Relaxed crystal structures

NaB3N (P-3m1), relaxed in r2SCAN:
{"group": "P-3m1", "cell": {"a": 4.22, "c": 5.995}, "sites": [["B", "6i", 0.1372, 0.2744, 0.1206], ["N", "2d", "1/3", "2/3", 0.2147], ["Na", "2d", "1/3", "2/3", 0.6294]]}

Be3AsN (Pm-3m), relaxed in r2SCAN:
{"group": "Pm-3m", "cell": {"a": 3.606}, "sites": [["Be", "3c", 0, 0.5, 0.5], ["As", "1a", 0, 0, 0], ["N", "1b", 0.5, 0.5, 0.5]]}
